Relaxed structures: Pnma NaMgF3(010) on I41/a SrZnF4(001)

1 cell of NaMgF3(010) on 1 of SrZnF4(001), with [100] along [100]; the film is strained by +3.0% and −0.3% in the plane and −0.6% along its normal. The learned potential PET-MAD placed the film on the substrate, for up to three pairs of terminations. DFT then relaxed up to 6 Å on each side of the interface, with the rest of the substrate held and the rest of the film rigid, and the same atoms of each slab alone.

The interface (58 F, 10 Mg, 10 Na, 7 Sr and 7 Zn atoms), relaxed in r2SCAN+rVV10:
92
Lattice="5.4266 0 0 0 5.4266 0 0 0 51.2" pbc="T T F"
F 4.369 1.279 6.679
F 1.059 4.148 6.68
Zn 5.425 0 7.577
Sr 2.713 2.712 7.633
F 1.378 0.928 8.576
F 4.059 4.487 8.585
F 4.037 1.826 9.546
F 1.401 3.589 9.551
Zn 0 2.714 10.521
Sr 2.713 5.425 10.507
F 0.899 1.335 11.508
F 4.529 4.092 11.509
F 3.623 1.348 12.409
F 1.803 4.079 12.409
Sr 0 0 13.411
Zn 2.713 2.713 13.411
F 1.348 1.803 14.414
F 4.079 3.623 14.414
F 4.079 0.91 15.296
F 1.348 4.517 15.296
Zn 2.713 0 16.299
Sr 0 2.713 16.299
F 1.803 1.366 17.301
F 3.623 4.061 17.301
F 4.517 1.366 18.184
F 0.91 4.061 18.184
Zn 0 0 19.186
Sr 2.713 2.713 19.186
F 1.366 0.91 20.189
F 4.061 4.517 20.189
F 1.287 3.621 20.99
F 4.045 1.821 21.148
Sr 2.666 5.409 22.047
Zn 0.011 2.758 22.139
F 0.829 1.284 23.124
F 4.27 3.934 23.126
F 1.446 3.945 23.627
F 3.408 1.154 24.141
Zn 2.309 2.575 24.701
Sr 5.282 5.221 25.057
F 0.624 2.287 25.655
F 3.262 3.917 25.711
F 1.396 0.153 27.079
F 4.208 0.677 27.115
Mg 0.368 1.846 27.59
Mg 3.036 4.534 27.577
F 1.899 2.974 28.023
F 4.616 3.393 27.985
F 0.172 1.276 29.449
Na 0.584 4.467 29.446
F 2.869 5.113 29.439
Na 3.321 1.918 29.457
F 1.924 2.953 30.957
F 4.634 3.432 30.954
Mg 0.333 1.833 31.339
Mg 3.04 4.555 31.335
F 1.445 0.233 31.72
F 4.158 0.727 31.713
Na 2.775 1.775 33.224
F 0.51 2.366 33.224
F 3.209 4.023 33.225
Na 0.065 4.61 33.225
F 1.446 0.222 34.731
F 4.162 0.732 34.722
Mg 0.339 1.834 35.1
Mg 3.052 4.548 35.101
F 1.941 2.94 35.478
F 4.655 3.443 35.473
F 0.168 1.304 36.977
Na 3.327 1.895 36.978
Na 0.608 4.485 36.976
F 2.893 5.074 36.977
F 1.94 2.941 38.476
F 4.653 3.443 38.481
Mg 0.337 1.835 38.854
Mg 3.051 4.55 38.853
F 1.447 0.225 39.224
F 4.161 0.732 39.232
Na 2.782 1.777 40.724
F 0.503 2.353 40.742
F 3.21 4.033 40.743
Na 0.068 4.606 40.722
F 1.434 0.215 42.259
F 4.149 0.742 42.259
Mg 0.345 1.851 42.641
Mg 3.057 4.535 42.642
F 1.961 2.919 42.997
F 4.674 3.466 42.997
Na 3.346 1.72 44.329
Na 0.633 4.668 44.333
F 0.151 1.398 44.521
F 2.866 4.988 44.52

The strained slab of Pnma NaMgF3(010) alone (30 F, 10 Mg and 10 Na atoms), relaxed in r2SCAN+rVV10:
50
Lattice="5.4266 0 0 0 5.4266 0 0 0 30.72" pbc="T T F"
F 1.529 0.303 6.694
F 4.242 0.633 6.691
Mg 0.334 1.751 7.106
Mg 3.048 4.61 7.106
F 1.804 3.055 7.322
F 4.518 3.306 7.322
Na 3.244 1.905 8.86
Na 0.534 4.454 8.862
F 0.173 1.3 8.976
F 2.889 5.059 8.976
F 1.917 2.932 10.443
F 4.631 3.426 10.448
Mg 0.316 1.823 10.858
Mg 3.029 4.535 10.858
F 1.442 0.226 11.243
F 4.156 0.705 11.245
Na 2.766 1.759 12.74
F 0.501 2.349 12.741
F 3.2 4.007 12.741
Na 0.056 4.594 12.741
F 1.437 0.206 14.248
F 4.153 0.715 14.239
Mg 0.33 1.818 14.617
Mg 3.043 4.531 14.618
F 1.932 2.923 14.995
F 4.646 3.427 14.989
F 0.159 1.288 16.494
Na 3.318 1.878 16.495
Na 0.599 4.469 16.493
F 2.884 5.058 16.493
F 1.931 2.924 17.993
F 4.644 3.426 17.998
Mg 0.328 1.818 18.371
Mg 3.042 4.533 18.37
F 1.438 0.208 18.741
F 4.152 0.715 18.749
Na 2.773 1.76 20.241
Na 0.059 4.589 20.239
F 0.494 2.336 20.259
F 3.201 4.016 20.259
F 1.425 0.199 21.775
F 4.14 0.726 21.776
Mg 0.336 1.834 22.157
Mg 3.048 4.519 22.158
F 1.952 2.902 22.514
F 4.665 3.45 22.514
Na 3.337 1.703 23.846
Na 0.624 4.651 23.849
F 0.142 1.382 24.037
F 2.857 4.972 24.037

The interface (58 F, 10 Mg, 10 Na, 7 Sr and 7 Zn atoms), relaxed in r2SCAN+rVV10:
92
Lattice="5.4266 0 0 0 5.4266 0 0 0 51.2" pbc="T T F"
F 4.369 1.279 6.59
F 1.059 4.148 6.591
Zn 5.425 0 7.488
Sr 2.713 2.712 7.543
F 1.378 0.928 8.487
F 4.059 4.487 8.496
F 4.037 1.826 9.456
F 1.401 3.589 9.461
Zn 0 2.714 10.432
Sr 2.713 5.425 10.418
F 0.899 1.335 11.419
F 4.529 4.092 11.42
F 3.623 1.348 12.319
F 1.803 4.079 12.319
Sr 0 0 13.322
Zn 2.713 2.713 13.322
F 1.348 1.803 14.324
F 4.079 3.623 14.324
F 4.079 0.91 15.207
F 1.348 4.517 15.207
Zn 2.713 0 16.209
Sr 0 2.713 16.209
F 1.803 1.366 17.212
F 3.623 4.061 17.212
F 4.517 1.366 18.094
F 0.91 4.061 18.094
Zn 0 0 19.097
Sr 2.713 2.713 19.097
F 1.366 0.91 20.099
F 4.061 4.517 20.099
F 4.056 1.797 20.977
F 1.42 3.612 21.018
Zn 5.414 2.721 21.943
Sr 2.716 0.016 22.016
F 4.665 4.218 22.868
F 0.917 1.402 22.973
F 3.611 1.355 23.892
F 2 4.207 24.147
Sr 0.021 0.069 24.822
Zn 2.839 2.759 25.073
F 4.645 3.238 25.516
F 1.704 1.453 25.9
F 5.024 0.035 27.249
F 2.368 3.681 27.205
Na 0.198 3.075 27.407
Na 2.776 0.399 27.491
F 4.138 2.083 28.8
F 1.423 1.573 28.852
Mg 5.24 0.464 29.141
Mg 2.546 3.184 29.118
F 0.92 4.278 29.48
F 3.622 4.804 29.519
Na 2.267 0.435 31.047
F 5.393 0.971 31.04
F 2.689 2.688 31.034
Na 4.984 3.231 31.036
F 3.631 4.796 32.548
F 0.915 4.287 32.557
Mg 5.235 0.472 32.926
Mg 2.521 3.185 32.928
F 1.41 1.577 33.304
F 4.124 2.081 33.299
Na 2.796 0.533 34.804
Na 0.077 3.123 34.802
F 2.362 3.712 34.803
F 5.064 5.369 34.803
F 1.409 1.578 36.302
F 4.122 2.081 36.307
Mg 5.233 0.472 36.68
Mg 2.52 3.187 36.679
F 0.916 4.289 37.05
F 3.63 4.796 37.058
Na 2.244 0.413 38.555
F 5.406 1.004 38.556
F 2.679 2.661 38.556
Na 4.961 3.248 38.556
F 0.923 4.307 40.057
F 3.638 4.785 40.052
Mg 5.224 0.478 40.436
Mg 2.51 3.188 40.437
F 4.107 2.076 40.844
F 1.392 1.59 40.85
F 2.372 3.712 42.319
F 5.081 5.383 42.32
Na 2.734 0.563 42.427
Na 0.023 3.108 42.421
F 1.284 1.714 43.983
F 3.999 1.958 43.987
Mg 5.245 0.406 44.186
Mg 2.532 3.264 44.187
F 1.02 4.391 44.611
F 3.734 4.706 44.614

The strained slab of Pnma NaMgF3(010) alone (30 F, 10 Mg and 10 Na atoms), relaxed in r2SCAN+rVV10:
50
Lattice="5.4266 0 0 0 5.4266 0 0 0 30.72" pbc="T T F"
F 5.038 0.038 6.682
F 2.325 3.628 6.682
Na 2.809 0.355 6.862
Na 0.096 3.31 6.862
F 1.444 1.545 8.221
F 4.158 2.121 8.224
Mg 5.239 0.488 8.558
Mg 2.525 3.177 8.558
F 0.9 4.278 8.94
F 3.614 4.814 8.939
Na 2.255 0.422 10.473
F 5.399 0.988 10.461
F 2.681 2.676 10.461
Na 4.968 3.24 10.473
F 0.912 4.289 11.982
F 3.628 4.799 11.973
Mg 5.232 0.475 12.351
Mg 2.518 3.188 12.352
F 1.407 1.58 12.729
F 4.121 2.084 12.723
Na 2.793 0.535 14.229
Na 0.074 3.126 14.227
F 2.359 3.715 14.227
F 5.061 5.372 14.228
F 1.406 1.581 15.727
F 4.12 2.083 15.732
Mg 5.23 0.475 16.105
Mg 2.517 3.19 16.104
F 0.913 4.292 16.475
F 3.627 4.799 16.483
Na 2.241 0.416 17.979
F 5.403 1.006 17.98
F 2.676 2.664 17.981
Na 4.958 3.251 17.981
F 0.92 4.31 19.481
F 3.635 4.787 19.476
Mg 5.221 0.48 19.861
Mg 2.507 3.191 19.861
F 1.39 1.593 20.275
F 4.104 2.079 20.269
F 2.369 3.715 21.743
F 5.078 5.386 21.744
Na 0.02 3.111 21.845
Na 2.731 0.566 21.852
F 1.281 1.717 23.408
F 3.996 1.961 23.411
Mg 5.242 0.409 23.611
Mg 2.529 3.267 23.612
F 1.018 4.393 24.035
F 3.731 4.708 24.038
